Relaxed surfaces of La2Rh2InSnGe2 (Immm)

Miller indices refer to the conventional cell with roughly a = 4.5 Å, b = 9.6 Å, c = 16.8 Å. A slab's termination, or an adsorbate's site, needn't be the most stable one. Unless it was free, the lattice is the bulk crystal's, which may come from another functional.

A (013) slab (8 Ge, 4 In, 8 La, 8 Rh and 4 Sn atoms), relaxed in RPBE:
32
Lattice="4.4869 0 0 2.2434 16.9566 0 0 0 23.9951" pbc="T T F"
La 2.244 15.19 7.917
Sn 2.243 9.173 7.965
In 2.244 3.372 8.203
Ge 4.487 12.888 8.282
La 4.487 6.337 8.659
Rh 2.244 11.812 8.663
Rh 2.244 0.402 8.905
Ge 4.487 1.419 9.094
Ge 4.487 15.25 10.212
La 4.486 10.47 10.442
Rh 2.244 5.067 10.525
Sn 2.243 7.892 10.63
Rh 2.244 16.273 10.688
Ge 4.487 3.864 10.754
In 2.244 13.422 10.796
La 2.244 1.743 11.437
La 4.487 6.565 12.559
Ge 2.243 4.444 13.241
In 2.243 11.843 13.199
Rh 2.243 8.992 13.308
Sn 4.487 0.416 13.365
Rh 4.487 3.242 13.47
La 4.487 14.795 13.553
Ge 4.487 10.015 13.783
Ge 2.243 6.889 14.901
Rh 4.487 7.906 15.09
La 2.244 1.971 15.336
Rh 2.243 13.453 15.332
Ge 4.486 12.377 15.713
In 4.487 4.936 15.792
Sn 2.244 16.092 16.03
La 2.243 10.075 16.078

A (013) slab with H added as an adsorbate (16 Ge, 1 H, 8 In, 16 La, 16 Rh and 8 Sn atoms), relaxed in RPBE with the first 34 atoms held:
65
Lattice="8.9737 0 0 2.2434 16.9566 0 0 0 23.9951" pbc="T T F"
Sn 2.243 9.173 6.715
Sn 6.73 9.173 6.715
La 2.244 15.19 6.667
La 6.73 15.19 6.667
In 2.244 3.372 6.953
In 6.73 3.372 6.953
Ge 4.487 12.888 7.032
Ge 8.974 12.888 7.032
La 4.487 6.337 7.409
La 8.974 6.337 7.409
Rh 2.244 11.812 7.413
Rh 6.731 11.812 7.413
Rh 2.244 0.402 7.655
Rh 6.731 0.402 7.655
Ge 4.487 1.419 7.844
Ge 8.974 1.419 7.844
Ge 4.487 15.25 8.962
Ge 8.974 15.25 8.962
La 4.486 10.47 9.192
La 8.973 10.47 9.192
Rh 2.244 5.067 9.275
Rh 6.73 5.067 9.275
Sn 2.243 7.892 9.38
Sn 6.73 7.892 9.38
Rh 2.244 16.273 9.438
Rh 6.73 16.273 9.438
Ge 4.487 3.864 9.504
Ge 8.974 3.864 9.504
In 2.244 13.422 9.546
In 6.731 13.422 9.546
La 2.244 1.743 10.187
La 6.73 1.743 10.187
La 4.487 6.565 11.309
La 8.974 6.565 11.309
Ge 2.246 4.46 11.981
Ge 6.727 4.459 11.979
In 2.242 11.83 11.96
In 6.736 11.83 11.96
Sn 4.488 0.421 12.114
Sn 8.975 0.421 12.112
Rh 2.237 8.974 12.077
Rh 6.74 8.973 12.077
Rh 4.486 3.24 12.207
Rh 8.974 3.248 12.218
La 4.49 14.808 12.296
La 8.975 14.82 12.287
Ge 8.975 9.954 12.53
Ge 4.489 10.008 12.61
Ge 2.22 6.897 13.63
Ge 6.753 6.897 13.63
Rh 4.487 7.873 13.847
Rh 8.973 7.947 14.023
La 2.241 1.969 14.079
La 6.733 1.973 14.08
Rh 2.256 13.473 14.07
Rh 6.723 13.472 14.071
Ge 4.489 12.388 14.444
In 4.487 4.956 14.506
In 8.973 4.974 14.509
Ge 8.977 12.44 14.45
Sn 2.231 16.106 14.782
Sn 6.748 16.105 14.784
La 2.172 10.115 14.887
La 6.805 10.114 14.888
H 8.978 8.907 15.507

A (013) slab with H added as an adsorbate (16 Ge, 1 H, 8 In, 16 La, 16 Rh and 8 Sn atoms), relaxed in RPBE with the first 34 atoms held:
65
Lattice="8.9737 0 0 2.2434 16.9566 0 0 0 23.9951" pbc="T T F"
Sn 2.243 9.173 6.715
Sn 6.73 9.173 6.715
La 2.244 15.19 6.667
La 6.73 15.19 6.667
In 2.244 3.372 6.953
In 6.73 3.372 6.953
Ge 4.487 12.888 7.032
Ge 8.974 12.888 7.032
La 4.487 6.337 7.409
La 8.974 6.337 7.409
Rh 2.244 11.812 7.413
Rh 6.731 11.812 7.413
Rh 2.244 0.402 7.655
Rh 6.731 0.402 7.655
Ge 4.487 1.419 7.844
Ge 8.974 1.419 7.844
Ge 4.487 15.25 8.962
Ge 8.974 15.25 8.962
La 4.486 10.47 9.192
La 8.973 10.47 9.192
Rh 2.244 5.067 9.275
Rh 6.73 5.067 9.275
Sn 2.243 7.892 9.38
Sn 6.73 7.892 9.38
Rh 2.244 16.273 9.438
Rh 6.73 16.273 9.438
Ge 4.487 3.864 9.504
Ge 8.974 3.864 9.504
In 2.244 13.422 9.546
In 6.731 13.422 9.546
La 2.244 1.743 10.187
La 6.73 1.743 10.187
La 4.487 6.565 11.309
La 8.974 6.565 11.309
Ge 2.243 4.436 12.015
Ge 6.732 4.454 11.971
In 2.259 11.85 11.952
In 6.721 11.853 11.953
Sn 4.509 0.417 12.112
Sn 8.953 0.418 12.111
Rh 2.247 8.997 12.06
Rh 6.731 8.999 12.058
Rh 4.491 3.237 12.225
Rh 8.97 3.236 12.221
La 8.98 14.75 12.271
La 4.488 14.86 12.342
Ge 8.976 10.017 12.539
Ge 4.489 10.019 12.552
Ge 6.732 6.894 13.647
Ge 2.241 6.887 13.65
Rh 4.486 7.9 13.838
Rh 8.974 7.905 13.835
La 2.244 1.865 14.102
La 6.732 2.017 14.079
Rh 2.222 13.472 14.075
Rh 6.759 13.475 14.077
Ge 4.491 12.421 14.447
In 4.5 4.938 14.535
In 8.962 4.933 14.537
Ge 8.976 12.376 14.481
H 4.463 16.382 14.484
La 2.249 10.103 14.827
La 6.73 10.102 14.828
Sn 2.297 16.091 14.809
Sn 6.69 16.093 14.805

A (013) slab with H added as an adsorbate (16 Ge, 1 H, 8 In, 16 La, 16 Rh and 8 Sn atoms), relaxed in RPBE with the first 34 atoms held:
65
Lattice="8.9737 0 0 2.2434 16.9566 0 0 0 23.9951" pbc="T T F"
Sn 2.243 9.173 6.715
Sn 6.73 9.173 6.715
La 2.244 15.19 6.667
La 6.73 15.19 6.667
In 2.244 3.372 6.953
In 6.73 3.372 6.953
Ge 4.487 12.888 7.032
Ge 8.974 12.888 7.032
La 4.487 6.337 7.409
La 8.974 6.337 7.409
Rh 2.244 11.812 7.413
Rh 6.731 11.812 7.413
Rh 2.244 0.402 7.655
Rh 6.731 0.402 7.655
Ge 4.487 1.419 7.844
Ge 8.974 1.419 7.844
Ge 4.487 15.25 8.962
Ge 8.974 15.25 8.962
La 4.486 10.47 9.192
La 8.973 10.47 9.192
Rh 2.244 5.067 9.275
Rh 6.73 5.067 9.275
Sn 2.243 7.892 9.38
Sn 6.73 7.892 9.38
Rh 2.244 16.273 9.438
Rh 6.73 16.273 9.438
Ge 4.487 3.864 9.504
Ge 8.974 3.864 9.504
In 2.244 13.422 9.546
In 6.731 13.422 9.546
La 2.244 1.743 10.187
La 6.73 1.743 10.187
La 4.487 6.565 11.309
La 8.974 6.565 11.309
In 6.733 11.839 11.942
Ge 2.241 4.447 11.995
Ge 6.735 4.444 11.995
In 2.246 11.857 11.975
Sn 4.488 0.422 12.106
Sn 8.974 0.407 12.086
Rh 2.246 9.014 12.062
Rh 6.732 8.994 12.062
Rh 4.486 3.24 12.22
Rh 8.976 3.226 12.223
La 4.512 14.829 12.303
La 8.952 14.829 12.302
Ge 4.492 10.021 12.553
Ge 8.973 10.021 12.552
Ge 2.242 6.882 13.649
Ge 6.731 6.877 13.653
Rh 4.485 7.898 13.838
Rh 8.975 7.898 13.837
La 2.263 1.96 14.085
La 6.711 1.959 14.087
Rh 6.734 13.459 14.069
Rh 2.247 13.477 14.182
In 8.965 4.925 14.549
Ge 4.503 12.383 14.45
Ge 8.966 12.384 14.451
In 4.496 4.932 14.553
La 2.247 10.051 14.828
La 6.733 10.071 14.825
Sn 6.733 16.096 14.778
Sn 2.248 16.192 14.805
H 2.258 14.201 15.65

A (013) slab (16 Ge, 8 In, 16 La, 16 Rh and 8 Sn atoms), relaxed in RPBE with the first 34 atoms held:
64
Lattice="8.9737 0 0 2.2434 16.9566 0 0 0 23.9951" pbc="T T F"
Sn 2.243 9.173 6.715
Sn 6.73 9.173 6.715
La 2.244 15.19 6.667
La 6.73 15.19 6.667
In 2.244 3.372 6.953
In 6.73 3.372 6.953
Ge 4.487 12.888 7.032
Ge 8.974 12.888 7.032
La 4.487 6.337 7.409
La 8.974 6.337 7.409
Rh 2.244 11.812 7.413
Rh 6.731 11.812 7.413
Rh 2.244 0.402 7.655
Rh 6.731 0.402 7.655
Ge 4.487 1.419 7.844
Ge 8.974 1.419 7.844
Ge 4.487 15.25 8.962
Ge 8.974 15.25 8.962
La 4.486 10.47 9.192
La 8.973 10.47 9.192
Rh 2.244 5.067 9.275
Rh 6.73 5.067 9.275
Sn 2.243 7.892 9.38
Sn 6.73 7.892 9.38
Rh 2.244 16.273 9.438
Rh 6.73 16.273 9.438
Ge 4.487 3.864 9.504
Ge 8.974 3.864 9.504
In 2.244 13.422 9.546
In 6.731 13.422 9.546
La 2.244 1.743 10.187
La 6.73 1.743 10.187
La 4.487 6.565 11.309
La 8.974 6.565 11.309
Ge 2.245 4.475 11.979
Ge 6.728 4.458 11.978
In 2.259 11.87 11.97
In 6.718 11.869 11.971
Sn 4.481 0.403 12.149
Sn 8.98 0.405 12.149
Rh 2.243 9.018 12.055
Rh 6.733 9.011 12.06
La 8.976 14.78 12.107
Rh 4.482 3.235 12.218
Rh 8.977 3.242 12.231
La 4.489 14.8 12.326
Ge 4.489 10.012 12.528
Ge 8.974 10.053 12.535
Ge 2.241 6.899 13.651
Ge 6.733 6.883 13.653
Rh 4.49 7.905 13.828
Rh 8.97 7.936 13.837
La 2.244 2.06 14.044
La 6.732 2.015 14.101
Rh 2.317 13.465 14.126
Rh 6.663 13.468 14.126
Ge 4.491 12.262 14.471
In 4.44 4.943 14.568
In 9.022 4.963 14.566
Ge 8.977 12.619 14.551
La 2.22 10.062 14.825
La 6.758 10.063 14.827
Sn 7.27 16.039 14.818
Sn 10.684 16.038 14.818

A (013) slab with CH3 added as an adsorbate (1 C, 16 Ge, 3 H, 8 In, 16 La, 16 Rh and 8 Sn atoms), relaxed in RPBE with the first 34 atoms held:
68
Lattice="8.9737 0 0 2.2434 16.9566 0 0 0 23.9951" pbc="T T F"
Sn 2.243 9.173 6.715
Sn 6.73 9.173 6.715
La 2.244 15.19 6.667
La 6.73 15.19 6.667
In 2.244 3.372 6.953
In 6.73 3.372 6.953
Ge 4.487 12.888 7.032
Ge 8.974 12.888 7.032
La 4.487 6.337 7.409
La 8.974 6.337 7.409
Rh 2.244 11.812 7.413
Rh 6.731 11.812 7.413
Rh 2.244 0.402 7.655
Rh 6.731 0.402 7.655
Ge 4.487 1.419 7.844
Ge 8.974 1.419 7.844
Ge 4.487 15.25 8.962
Ge 8.974 15.25 8.962
La 4.486 10.47 9.192
La 8.973 10.47 9.192
Rh 2.244 5.067 9.275
Rh 6.73 5.067 9.275
Sn 2.243 7.892 9.38
Sn 6.73 7.892 9.38
Rh 2.244 16.273 9.438
Rh 6.73 16.273 9.438
Ge 4.487 3.864 9.504
Ge 8.974 3.864 9.504
In 2.244 13.422 9.546
In 6.731 13.422 9.546
La 2.244 1.743 10.187
La 6.73 1.743 10.187
La 4.487 6.565 11.309
La 8.974 6.565 11.309
Ge 2.245 4.471 11.973
Ge 6.728 4.497 11.961
In 2.236 11.862 11.988
In 6.741 11.864 11.987
Sn 4.492 0.406 12.146
Rh 2.26 8.994 12.057
Rh 6.718 9 12.053
La 4.486 14.805 12.08
Sn 8.969 0.411 12.155
Rh 4.494 3.247 12.228
Rh 8.965 3.249 12.229
La 8.978 14.805 12.313
Ge 4.488 10.008 12.476
Ge 8.976 9.992 12.575
Ge 2.287 6.919 13.621
Ge 6.687 6.932 13.617
Rh 8.976 7.876 13.846
La 6.717 2.085 14.026
Rh 4.486 8.09 14.031
La 2.251 2.017 14.094
Rh 2.167 13.481 14.132
Rh 6.82 13.482 14.131
In 8.945 4.983 14.53
Ge 8.979 12.266 14.456
Ge 4.493 12.723 14.542
In 4.515 4.981 14.557
Sn 2.807 16.036 14.827
Sn 6.18 16.039 14.822
La 2.313 10.084 14.886
La 6.66 10.088 14.883
C 4.489 8.721 16.208
H 4.49 9.815 16.486
H 5.353 8.289 16.75
H 3.626 8.29 16.751

A (013) slab with CH3 added as an adsorbate (1 C, 16 Ge, 3 H, 8 In, 16 La, 16 Rh and 8 Sn atoms), relaxed in RPBE with the first 34 atoms held:
68
Lattice="8.9737 0 0 2.2434 16.9566 0 0 0 23.9951" pbc="T T F"
Sn 2.243 9.173 6.715
Sn 6.73 9.173 6.715
La 2.244 15.19 6.667
La 6.73 15.19 6.667
In 2.244 3.372 6.953
In 6.73 3.372 6.953
Ge 4.487 12.888 7.032
Ge 8.974 12.888 7.032
La 4.487 6.337 7.409
La 8.974 6.337 7.409
Rh 2.244 11.812 7.413
Rh 6.731 11.812 7.413
Rh 2.244 0.402 7.655
Rh 6.731 0.402 7.655
Ge 4.487 1.419 7.844
Ge 8.974 1.419 7.844
Ge 4.487 15.25 8.962
Ge 8.974 15.25 8.962
La 4.486 10.47 9.192
La 8.973 10.47 9.192
Rh 2.244 5.067 9.275
Rh 6.73 5.067 9.275
Sn 2.243 7.892 9.38
Sn 6.73 7.892 9.38
Rh 2.244 16.273 9.438
Rh 6.73 16.273 9.438
Ge 4.487 3.864 9.504
Ge 8.974 3.864 9.504
In 2.244 13.422 9.546
In 6.731 13.422 9.546
La 2.244 1.743 10.187
La 6.73 1.743 10.187
La 4.487 6.565 11.309
La 8.974 6.565 11.309
Ge 2.228 4.46 12.011
Ge 6.75 4.485 11.995
In 2.236 11.882 11.972
In 6.739 11.878 11.971
Sn 8.974 0.386 12.126
Rh 2.246 9.023 12.056
Rh 6.727 9.026 12.054
La 4.504 14.788 12.114
Sn 4.488 0.44 12.16
Rh 8.968 3.217 12.219
Rh 4.503 3.302 12.287
La 8.959 14.808 12.334
Ge 8.974 10.03 12.514
Ge 4.486 10.064 12.532
Ge 2.224 6.913 13.642
Ge 6.747 6.921 13.645
Rh 4.483 7.934 13.832
Rh 8.974 7.945 13.829
La 6.789 2.04 14.023
La 2.205 1.99 14.103
Rh 2.162 13.474 14.129
Rh 6.803 13.479 14.125
In 4.5 5.075 14.454
Ge 8.971 12.262 14.475
Ge 4.481 12.603 14.531
In 8.951 4.954 14.593
La 2.278 10.073 14.822
La 6.692 10.074 14.821
Sn 2.77 16.042 14.812
Sn 6.174 16.046 14.829
C 4.457 4.403 16.61
H 4.501 3.309 16.732
H 3.533 4.774 17.071
H 5.32 4.849 17.122
